Relaxed surfaces of Y3Te6In2 (R-3m)

Miller indices refer to the conventional cell with roughly a = 4.3 Å, c = 67.0 Å. A slab's termination, or an adsorbate's site, needn't be the most stable one. Unless it was free, the lattice is the bulk crystal's, which may come from another functional.

A (0001) slab (2 In, 6 Te and 3 Y atoms), relaxed in r2SCAN+rVV10:
11
Lattice="4.3629 0 0 -2.1815 3.7784 0 0 0 34.2037" pbc="T T F"
Te 0 0 7.652
Y 2.181 1.259 9.231
Te 0 2.519 11.21
In 0 0 13.102
Te 2.181 1.259 15.32
Y 0 2.519 17.102
Te 0 0 18.884
In 2.181 1.259 21.102
Te 0 2.519 22.994
Y 0 0 24.972
Te 2.181 1.259 26.552
